Relaxed structures from a DFT study of CH2CHC adsorbed on Ru(0001)

They can include metastable forms and reference structures, such as a clean host or a free molecule. Learned potentials proposed many of the starting structures, and made any amorphous part.

A slab (C3H3Ru64), relaxed in rev-vdW-DF2 with the first 32 atoms held:
70
Lattice="10.8425 0 0 -5.4212 9.3898 0 0 0 25" pbc="T T F"
Ru 0 1.565 6
Ru 2.711 1.565 6
Ru 5.421 1.565 6
Ru 8.132 1.565 6
Ru -1.355 3.912 6
Ru 1.355 3.912 6
Ru 4.066 3.912 6
Ru 6.777 3.912 6
Ru -2.711 6.26 6
Ru 0 6.26 6
Ru 2.711 6.26 6
Ru 5.421 6.26 6
Ru -4.066 8.607 6
Ru -1.355 8.607 6
Ru 1.355 8.607 6
Ru 4.066 8.607 6
Ru 1.355 0.783 8.138
Ru 4.066 0.783 8.138
Ru 6.777 0.783 8.138
Ru 9.487 0.783 8.138
Ru 0 3.13 8.138
Ru 2.711 3.13 8.138
Ru 5.421 3.13 8.138
Ru 8.132 3.13 8.138
Ru -1.355 5.477 8.138
Ru 1.355 5.477 8.138
Ru 4.066 5.477 8.138
Ru 6.777 5.477 8.138
Ru -2.711 7.825 8.138
Ru 0 7.825 8.138
Ru 2.711 7.825 8.138
Ru 5.421 7.825 8.138
Ru 1.369 3.905 10.247
Ru 0.009 1.561 10.265
Ru 2.711 1.569 10.277
Ru 5.427 1.565 10.266
Ru 8.142 1.564 10.269
Ru -1.343 3.903 10.28
Ru 4.065 3.906 10.271
Ru 6.787 3.908 10.268
Ru -2.715 6.258 10.273
Ru 0.005 6.265 10.255
Ru 2.716 6.255 10.274
Ru 5.437 6.255 10.274
Ru -4.055 8.59 10.273
Ru -1.346 8.599 10.274
Ru 1.36 8.6 10.266
Ru 4.069 8.601 10.269
Ru 1.36 0.731 12.327
Ru 4.064 0.786 12.33
Ru 6.782 0.785 12.322
Ru 9.49 0.785 12.334
Ru 5.4 3.13 12.334
Ru 8.151 3.117 12.336
Ru 4.107 5.502 12.325
Ru 6.778 5.463 12.329
Ru -2.714 7.832 12.329
Ru 2.732 7.837 12.329
Ru 5.416 7.815 12.329
Ru 0.003 7.858 12.336
Ru -0.083 3.051 12.387
Ru 2.787 3.078 12.416
Ru -1.369 5.496 12.358
Ru 1.36 5.548 12.424
C 1.336 3.778 13.6
H -0.883 5.288 14.33
C 0.133 5.792 14.294
C 1.26 4.9 14.483
H 0.132 6.729 14.863
H 2.063 5.149 15.184

A slab (C3H3Ru64), relaxed in rev-vdW-DF2 with the first 32 atoms held:
70
Lattice="10.8425 0 0 -5.4212 9.3898 0 0 0 25" pbc="T T F"
Ru 0 1.565 6
Ru 2.711 1.565 6
Ru 5.421 1.565 6
Ru 8.132 1.565 6
Ru -1.355 3.912 6
Ru 1.355 3.912 6
Ru 4.066 3.912 6
Ru 6.777 3.912 6
Ru -2.711 6.26 6
Ru 0 6.26 6
Ru 2.711 6.26 6
Ru 5.421 6.26 6
Ru -4.066 8.607 6
Ru -1.355 8.607 6
Ru 1.355 8.607 6
Ru 4.066 8.607 6
Ru 1.355 0.783 8.138
Ru 4.066 0.783 8.138
Ru 6.777 0.783 8.138
Ru 9.487 0.783 8.138
Ru 0 3.13 8.138
Ru 2.711 3.13 8.138
Ru 5.421 3.13 8.138
Ru 8.132 3.13 8.138
Ru -1.355 5.477 8.138
Ru 1.355 5.477 8.138
Ru 4.066 5.477 8.138
Ru 6.777 5.477 8.138
Ru -2.711 7.825 8.138
Ru 0 7.825 8.138
Ru 2.711 7.825 8.138
Ru 5.421 7.825 8.138
Ru -1.353 3.9 10.235
Ru 2.722 6.255 10.248
Ru -0.009 1.55 10.271
Ru 2.713 1.56 10.27
Ru 5.427 1.563 10.269
Ru 8.135 1.573 10.279
Ru 1.356 3.924 10.276
Ru 4.073 3.912 10.268
Ru 6.794 3.901 10.277
Ru -2.717 6.255 10.262
Ru 0.023 6.257 10.272
Ru 5.417 6.26 10.272
Ru -4.056 8.6 10.267
Ru -1.354 8.607 10.271
Ru 1.366 8.602 10.271
Ru 4.07 8.592 10.275
Ru 9.478 0.724 12.332
Ru 1.35 0.772 12.335
Ru 4.066 0.79 12.332
Ru 6.782 0.79 12.341
Ru 2.701 3.116 12.33
Ru 5.452 3.128 12.339
Ru -1.347 5.532 12.334
Ru 4.06 5.459 12.328
Ru 6.733 5.492 12.33
Ru -2.716 7.821 12.328
Ru 2.706 7.817 12.329
Ru 5.435 7.825 12.331
Ru 0.001 7.86 12.326
Ru 0.083 3.06 12.372
Ru 8.081 3.109 12.446
Ru 1.338 5.489 12.44
C -1.298 3.858 13.599
C -0.897 4.952 14.421
C 0.549 5.305 14.49
H 1.194 4.504 14.887
H 0.726 6.244 15.033
H -1.599 5.394 15.139

A slab (C3H3Ru64), relaxed in rev-vdW-DF2 with the first 32 atoms held:
70
Lattice="10.8425 0 0 -5.4212 9.3898 0 0 0 25" pbc="T T F"
Ru 0 1.565 6
Ru 2.711 1.565 6
Ru 5.421 1.565 6
Ru 8.132 1.565 6
Ru -1.355 3.912 6
Ru 1.355 3.912 6
Ru 4.066 3.912 6
Ru 6.777 3.912 6
Ru -2.711 6.26 6
Ru 0 6.26 6
Ru 2.711 6.26 6
Ru 5.421 6.26 6
Ru -4.066 8.607 6
Ru -1.355 8.607 6
Ru 1.355 8.607 6
Ru 4.066 8.607 6
Ru 1.355 0.783 8.138
Ru 4.066 0.783 8.138
Ru 6.777 0.783 8.138
Ru 9.487 0.783 8.138
Ru 0 3.13 8.138
Ru 2.711 3.13 8.138
Ru 5.421 3.13 8.138
Ru 8.132 3.13 8.138
Ru -1.355 5.477 8.138
Ru 1.355 5.477 8.138
Ru 4.066 5.477 8.138
Ru 6.777 5.477 8.138
Ru -2.711 7.825 8.138
Ru 0 7.825 8.138
Ru 2.711 7.825 8.138
Ru 5.421 7.825 8.138
Ru -1.341 3.928 10.228
Ru 1.352 8.593 10.235
Ru 0.005 1.567 10.266
Ru 2.725 1.567 10.269
Ru 5.431 1.553 10.271
Ru 8.132 1.564 10.275
Ru 1.362 3.903 10.271
Ru 4.061 3.922 10.253
Ru 6.793 3.904 10.269
Ru -2.702 6.254 10.281
Ru 0.003 6.258 10.273
Ru 2.721 6.258 10.279
Ru 5.429 6.256 10.272
Ru -4.061 8.604 10.263
Ru -1.348 8.607 10.281
Ru 4.067 8.601 10.268
Ru 1.36 0.786 12.328
Ru 4.03 0.758 12.34
Ru 9.522 0.762 12.328
Ru -0.021 3.132 12.322
Ru 2.686 3.125 12.324
Ru -1.35 5.472 12.326
Ru 1.343 5.474 12.329
Ru 4.042 5.508 12.332
Ru -2.717 7.835 12.329
Ru 0.007 7.836 12.33
Ru 2.702 7.846 12.325
Ru 5.421 7.843 12.327
Ru 6.8 0.78 12.431
Ru 8.177 3.085 12.398
Ru 5.368 3.175 12.431
Ru 6.775 5.504 12.376
C 6.87 2.331 13.719
C 5.722 4.419 14.284
H 6.683 5.025 14.346
C 5.904 2.994 14.523
H 4.91 4.916 14.83
H 5.251 2.459 15.22

A slab (C3H3Ru64), relaxed in rev-vdW-DF2 with the first 32 atoms held:
70
Lattice="10.8425 0 0 -5.4212 9.3898 0 0 0 25" pbc="T T F"
Ru 0 1.565 6
Ru 2.711 1.565 6
Ru 5.421 1.565 6
Ru 8.132 1.565 6
Ru -1.355 3.912 6
Ru 1.355 3.912 6
Ru 4.066 3.912 6
Ru 6.777 3.912 6
Ru -2.711 6.26 6
Ru 0 6.26 6
Ru 2.711 6.26 6
Ru 5.421 6.26 6
Ru -4.066 8.607 6
Ru -1.355 8.607 6
Ru 1.355 8.607 6
Ru 4.066 8.607 6
Ru 1.355 0.783 8.138
Ru 4.066 0.783 8.138
Ru 6.777 0.783 8.138
Ru 9.487 0.783 8.138
Ru 0 3.13 8.138
Ru 2.711 3.13 8.138
Ru 5.421 3.13 8.138
Ru 8.132 3.13 8.138
Ru -1.355 5.477 8.138
Ru 1.355 5.477 8.138
Ru 4.066 5.477 8.138
Ru 6.777 5.477 8.138
Ru -2.711 7.825 8.138
Ru 0 7.825 8.138
Ru 2.711 7.825 8.138
Ru 5.421 7.825 8.138
Ru 0.006 1.553 10.269
Ru 2.717 1.559 10.266
Ru 5.427 1.56 10.268
Ru 8.139 1.561 10.267
Ru -1.346 3.916 10.277
Ru 1.356 3.914 10.276
Ru 4.072 3.909 10.268
Ru 6.783 3.91 10.268
Ru -2.696 6.254 10.278
Ru 0.007 6.257 10.252
Ru 2.709 6.259 10.275
Ru 5.43 6.257 10.266
Ru -4.068 8.608 10.268
Ru -1.342 8.596 10.276
Ru 1.358 8.599 10.272
Ru 4.082 8.608 10.269
Ru 1.37 0.788 12.331
Ru 4.074 0.765 12.336
Ru 6.773 0.766 12.334
Ru 9.482 0.786 12.33
Ru 0.001 3.083 12.331
Ru 2.7 3.144 12.334
Ru 5.424 3.128 12.328
Ru 8.142 3.138 12.334
Ru 4.048 5.48 12.334
Ru 6.79 5.477 12.334
Ru -2.745 7.847 12.329
Ru 2.752 7.848 12.329
Ru 5.424 7.809 12.332
Ru -1.428 5.43 12.408
Ru 1.429 5.436 12.401
Ru 0.002 7.909 12.405
C 0.013 6.258 13.584
C -0.133 6.18 15.028
H -1.612 7.69 15.292
H 0.494 5.435 15.533
C -0.972 6.939 15.762
H -1.033 6.823 16.844
